Relaxed structures from a DFT study of the gas-phase ligand exchange Rh(C2H4)2Cp + AlH3 → RhH(C2H4)2 + AlH2Cp

They can include metastable forms and fragments. Learned potentials proposed many of the starting structures.

A free molecule (4 C, 9 H and 1 Rh atoms, singlet), relaxed in ωB97X-D3(BJ):
14
pbc="F F F"
Rh -0.325 -0.552 0.146
C -1.448 0.54 1.588
H -2.485 0.686 1.265
H -1.332 0.095 2.586
C -0.423 1.345 1.062
H -0.639 2.12 0.319
H 0.498 1.515 1.635
C 0.889 -1.588 -1.265
H 1.425 -2.415 -0.779
H 0.319 -1.867 -2.158
C 1.351 -0.27 -1.104
H 1.144 0.496 -1.858
H 2.232 -0.063 -0.481
H -1.207 -0.042 -0.957

The reactants' complex (1 Al, 9 C, 16 H and 1 Rh atoms, singlet), relaxed in ωB97X-D3(BJ):
27
pbc="F F F"
Rh -0.009 0.258 0.167
C -0.161 0.831 -1.901
H -1.156 0.629 -2.305
H 0.661 0.419 -2.494
C 0.049 1.968 -1.102
H 1.049 2.406 -1.043
H -0.766 2.666 -0.895
C -2.015 -0.515 0.114
H -2.081 -1.374 0.786
H -2.396 -0.7 -0.893
C -2.008 0.794 0.63
H -2.086 0.963 1.708
H -2.374 1.619 0.013
C 1.561 -1.201 0.813
H 1.764 -2.167 0.357
C 0.653 -0.943 1.885
H 0.018 -1.686 2.365
C 0.786 0.436 2.274
H 0.24 0.928 3.078
C 1.706 1.046 1.395
H 2.006 2.093 1.405
C 2.156 0.044 0.459
H 2.875 0.194 -0.346
Al -0.129 -1.937 -1.462
H -0.426 -3.093 -0.385
H 1.363 -1.932 -2.064
H -1.279 -1.743 -2.559

The products' complex (1 Al, 9 C, 16 H and 1 Rh atoms, singlet), relaxed in ωB97X-D3(BJ):
27
pbc="F F F"
Rh 0.547 0.586 0.578
C 2.321 1.504 -0.258
H 2.076 2.499 -0.643
H 2.731 0.803 -0.993
C 2.526 1.308 1.101
H 2.418 2.133 1.811
H 3.113 0.46 1.464
C -0.649 2.242 -0.214
H -0.126 2.668 -1.075
H -1.637 1.82 -0.42
C -0.27 2.553 1.078
H -0.948 2.4 1.922
H 0.563 3.239 1.261
C -0.191 -1.705 -1.635
H 0.768 -1.522 -2.124
C -1.345 -0.922 -1.749
H -1.43 -0.001 -2.328
C -2.358 -1.483 -0.932
H -3.358 -1.075 -0.78
C -1.844 -2.631 -0.305
H -2.394 -3.336 0.321
C -0.462 -2.782 -0.727
H 0.143 -3.682 -0.594
Al -0.297 -1.66 1.016
H 1.329 -0.856 0.828
H -0.953 -0.046 1.041
H -0.274 -2.515 2.353
